Relaxed surfaces of CsBiUO6 (Imma)

Miller indices refer to the conventional cell with roughly a = 7.6 Å, b = 7.9 Å, c = 11.1 Å. A slab's termination, or an adsorbate's site, needn't be the most stable one. Unless it was free, the lattice is the bulk crystal's, which may come from another functional.

A (100) slab (6 Bi, 6 Cs, 36 O and 6 U atoms), relaxed in r2SCAN with the first 24 atoms held:
54
Lattice="7.9878 0 0 0 11.0962 0 0 0 27.3296" pbc="T T F"
O 4.483 4.178 11.532
O 7.499 4.178 11.532
O 0.489 6.919 11.532
O 3.505 6.919 11.532
Bi 5.991 2.774 11.994
Bi 1.997 8.322 11.994
O 4.483 1.37 12.455
O 7.499 1.37 12.455
O 0.489 9.726 12.455
O 3.505 9.726 12.455
U 0 0 13.895
U 3.994 0 13.895
O 1.997 0.669 13.895
O 5.991 3.625 13.895
Cs 1.997 4.274 13.895
Cs 5.991 6.822 13.895
O 1.997 7.471 13.895
O 5.991 10.427 13.895
O 4.483 1.37 15.336
O 7.499 1.37 15.336
O 0.489 9.726 15.336
O 3.505 9.726 15.336
Bi 5.991 2.774 15.797
Bi 1.997 8.322 15.797
Bi 5.991 2.817 8.223
Bi 1.997 8.28 8.223
O 4.477 4.151 8.615
O 7.504 4.15 8.615
O 0.483 6.945 8.615
O 3.511 6.946 8.615
O 5.99 1.881 10.036
O 1.996 9.215 10.036
O 1.997 4.876 10.122
U 0 5.548 10.09
U 3.994 5.548 10.09
O 5.991 6.22 10.122
Cs 1.997 1.652 10.707
Cs 5.991 9.444 10.707
O 4.516 4.377 16.067
O 0.522 6.719 16.067
O 7.594 3.971 16.342
O 3.601 7.126 16.342
Cs 1.99 1.888 17.498
O 2.127 4.834 17.537
O 6.121 6.262 17.537
Cs 5.984 9.208 17.498
U 4.145 5.487 17.679
U 0.151 5.609 17.679
O 5.367 2.319 17.916
O 1.374 8.778 17.916
O 4.785 3.396 18.475
O 0.791 7.7 18.475
O 7.807 4.633 19.169
O 3.813 6.463 19.169

A (013) slab (8 Bi, 8 Cs, 48 O and 8 U atoms), relaxed in r2SCAN with the first 30 atoms held:
72
Lattice="7.6071 0 0 3.8036 13.2039 0 0 0 29.5764" pbc="T T F"
O 7.607 10.907 12.452
O 5.244 9.306 12.584
O 9.97 9.306 12.584
Cs 7.607 2.315 12.908
O 3.804 6.756 12.993
U 3.804 4.662 13.225
Bi 5.705 11.264 13.225
Bi 9.509 11.264 13.225
O 3.804 2.569 13.457
Cs 7.607 7.01 13.541
O 2.363 0.019 13.865
O 5.244 0.019 13.865
O 3.804 11.622 13.997
O 2.363 4.794 14.674
O 5.244 4.794 14.674
U 3.804 1.038 14.903
O 6.166 10.486 15.132
O 9.048 10.486 15.132
O 7.607 3.658 15.808
O 2.363 2.058 15.941
O 5.244 2.058 15.941
Cs 3.804 8.271 16.264
O 7.607 12.711 16.349
Bi 1.902 4.016 16.581
Bi 5.705 4.016 16.581
U 7.607 10.618 16.581
O 7.607 8.525 16.813
Cs 3.804 12.965 16.898
O 6.166 5.974 17.221
O 9.048 5.974 17.221
O 6.455 1.382 7.377
U 7.847 1.942 8.372
O 4.798 12.926 8.447
O 6.953 3.733 8.985
O 4.126 5.042 9.039
O 1.782 2.465 9.214
Bi 2.033 5.304 9.774
U 3.764 12.073 9.912
Bi 5.867 5.28 10
O 3.981 10.063 9.982
O 7.074 0.868 10.087
Cs 7.566 9.227 10.08
O 7.649 6.142 10.413
O 2.432 7.318 10.449
O 5.236 7.332 10.559
Cs 3.878 0.96 10.842
O 9.846 11.837 11.144
O 5.241 12.186 11.317
U 3.814 8.334 11.525
O 2.384 4.55 11.695
O 5.402 4.438 11.816
O 3.804 4.368 17.325
O 5.958 10.663 17.857
O 9.019 10.757 18.095
U 7.593 7 18.308
O 1.419 3.209 18.448
O 6.165 3.179 18.434
O 6.039 8.107 19.235
O 9.073 8.094 19.344
O 7.572 5.549 19.633
Cs 3.746 1.584 19.672
O 5.248 12.433 19.685
Bi 5.638 10.085 19.824
O 7.454 0.782 19.907
U 7.574 3.268 19.974
Cs 3.904 5.707 20.115
Bi 9.286 10.02 20.092
O 3.815 9.696 20.5
O 4.503 13.174 20.583
O 7.292 10.425 20.887
O 1.427 3.19 21.132
O 6.085 3.403 21.105

A (011) slab (8 Bi, 8 Cs, 48 O and 8 U atoms), relaxed in r2SCAN with the first 26 atoms held:
72
Lattice="7.823 0 0 0.4258 13.2949 0 0 0 29.3455" pbc="T T F"
Cs 5.947 3.309 12.805
Cs 2.248 9.956 12.805
O 3.318 0.198 13.126
O 1.917 2.715 13.126
O 7.443 6.845 13.126
O 6.042 9.363 13.126
O 0.402 0.224 13.159
O 4.526 6.871 13.159
O 0.39 4.57 14.673
O 4.515 11.217 14.673
O 5.758 0.499 14.767
O 3.46 4.629 14.767
O 2.059 7.147 14.767
O 7.584 11.277 14.767
Bi 1.919 3.244 15.17
U 3.981 6.568 15.17
Bi 7.893 6.568 15.17
Bi 6.043 9.891 15.17
Bi 4.194 13.215 15.17
U 8.106 13.215 15.17
O 0.378 1.859 15.574
O 5.903 5.989 15.574
O 4.502 8.506 15.574
O 2.205 12.636 15.574
O 3.447 1.918 15.668
O 7.572 8.566 15.668
O 0.682 0.005 7.963
O 3.356 10.493 8.041
O 7.621 7.226 8.173
O 2.353 2.561 8.259
Bi 0.163 2.143 8.53
O 6.379 9.654 8.523
Bi 6.245 5.419 8.61
O 4.119 13.292 8.562
Bi 4.292 8.73 8.692
U 4.111 1.981 8.795
U 0.367 8.948 8.839
O 4.651 3.876 8.875
Bi 2.403 12.104 8.876
O 2.135 8.172 9.223
O 5.898 1.44 9.265
O 7.718 4.21 9.303
O 0.876 10.767 9.546
O 0.627 1.691 10.534
O 5.798 6.194 10.524
O 4.603 8.887 10.734
O 3.46 1.891 10.847
O 7.539 8.452 10.846
O 2.647 12.481 10.875
Cs 6.136 12.031 11.077
Cs 1.96 5.434 11.268
U 1.943 1.024 11.927
U 5.99 7.728 11.915
O 3.429 6.215 17.133
Cs 5.875 3.421 17.227
O 1.767 3.787 17.192
O 0.484 6.273 17.192
O 5.946 10.378 17.176
O 7.588 12.881 17.19
O 4.696 12.992 17.213
Cs 2.131 9.85 17.264
U 1.922 5.45 18.507
U 6.082 12.088 18.461
Cs 1.969 1.011 18.666
Cs 6.407 7.826 18.828
O 3.381 4.444 19.051
O 1.692 7.162 19.237
O 7.45 11.157 19.342
O 5.749 0.974 19.473
O 0.349 5.058 19.453
O 4.608 11.791 19.574
O 4.822 1.657 19.994

A (100) slab (12 Bi, 12 Cs, 72 O and 12 U atoms), relaxed in r2SCAN:
108
Lattice="11.0962 0 0 0 15.9756 0 0 0 27.7907" pbc="T T F"
Bi 2.77 1.955 8.163
Bi 8.279 13.931 8.213
O 4.113 0.423 8.545
O 4.071 3.475 8.472
O 6.923 15.435 8.527
O 6.554 7.794 8.62
O 6.919 12.41 8.598
O 4.098 11.064 8.732
O 6.784 4.379 8.784
O 3.609 9.792 9.181
Cs 9.319 8.8 9.705
O 2.458 9.921 9.93
O 1.839 1.963 10.015
U 5.478 4.041 9.997
O 4.913 13.88 10.04
O 9.212 14.049 10.03
U 5.524 15.939 10.002
O 6.105 1.879 10.059
Cs 9.235 2.633 10.128
O 4.706 6.13 10.058
U 5.522 8.019 10.099
U 5.628 11.925 10.139
O 9.364 5.804 10.22
O 6.375 10.05 10.286
Cs 1.464 5.844 10.644
Cs 1.597 14.042 10.621
O 4.063 0.404 11.421
O 4.077 3.549 11.366
O 7.002 7.457 11.464
O 6.996 12.541 11.525
O 6.891 15.475 11.477
O 6.829 4.45 11.581
O 4.329 8.469 11.613
O 4.304 11.534 11.64
Bi 2.756 1.975 11.913
Bi 8.362 5.891 11.926
Bi 8.373 14.056 11.978
Bi 2.887 10.01 12.129
O 1.446 8.496 12.336
O 9.804 7.514 12.424
O 1.462 11.523 12.364
O 9.817 12.578 12.412
O 1.402 0.486 12.526
O 1.383 3.447 12.509
O 9.737 15.549 12.477
O 9.697 4.302 12.619
O 3.721 2.024 13.779
U 0.029 8.018 13.81
Cs 7.057 9.75 13.782
O 10.458 10.054 13.754
U 0.029 11.985 13.833
O 0.703 5.991 13.895
Cs 4.625 5.991 13.895
O 7.612 5.991 13.895
O 0.729 13.979 13.895
Cs 4.572 13.979 13.895
O 7.548 13.979 13.895
O 10.458 1.928 14.037
Cs 7.057 2.232 14.009
U 0.029 3.964 13.98
O 3.721 9.958 14.012
U 0.029 15.973 13.958
O 9.697 7.68 15.171
O 1.383 8.535 15.281
O 1.402 11.495 15.265
O 9.737 12.408 15.314
O 1.462 0.458 15.427
O 9.804 4.468 15.366
O 9.817 15.38 15.378
O 1.446 3.485 15.455
Bi 2.887 1.972 15.662
Bi 8.373 13.901 15.813
Bi 8.362 6.09 15.865
Bi 2.756 10.006 15.878
O 4.304 0.447 16.15
O 4.329 3.513 16.177
O 6.829 7.531 16.21
O 7.002 4.525 16.326
O 6.891 12.482 16.313
O 6.996 15.416 16.266
O 4.077 8.433 16.424
O 4.063 11.578 16.37
Cs 1.464 6.137 17.147
Cs 1.597 13.916 17.17
O 6.375 1.932 17.504
O 9.364 6.177 17.571
U 5.628 0.056 17.652
U 5.522 3.962 17.692
O 4.706 5.852 17.733
Cs 9.235 9.349 17.663
O 6.105 10.103 17.732
U 5.478 7.941 17.794
O 1.839 10.018 17.776
U 5.524 12.018 17.789
O 9.212 13.909 17.761
O 4.913 14.078 17.751
O 2.458 2.061 17.861
Cs 9.319 3.182 18.086
O 3.609 2.19 18.609
O 6.784 7.602 19.007
O 4.098 0.918 19.059
O 6.554 4.188 19.171
O 4.113 11.558 19.246
O 6.919 15.547 19.193
O 4.071 8.507 19.318
O 6.923 12.522 19.264
Bi 2.77 10.027 19.628
Bi 8.279 14.026 19.577
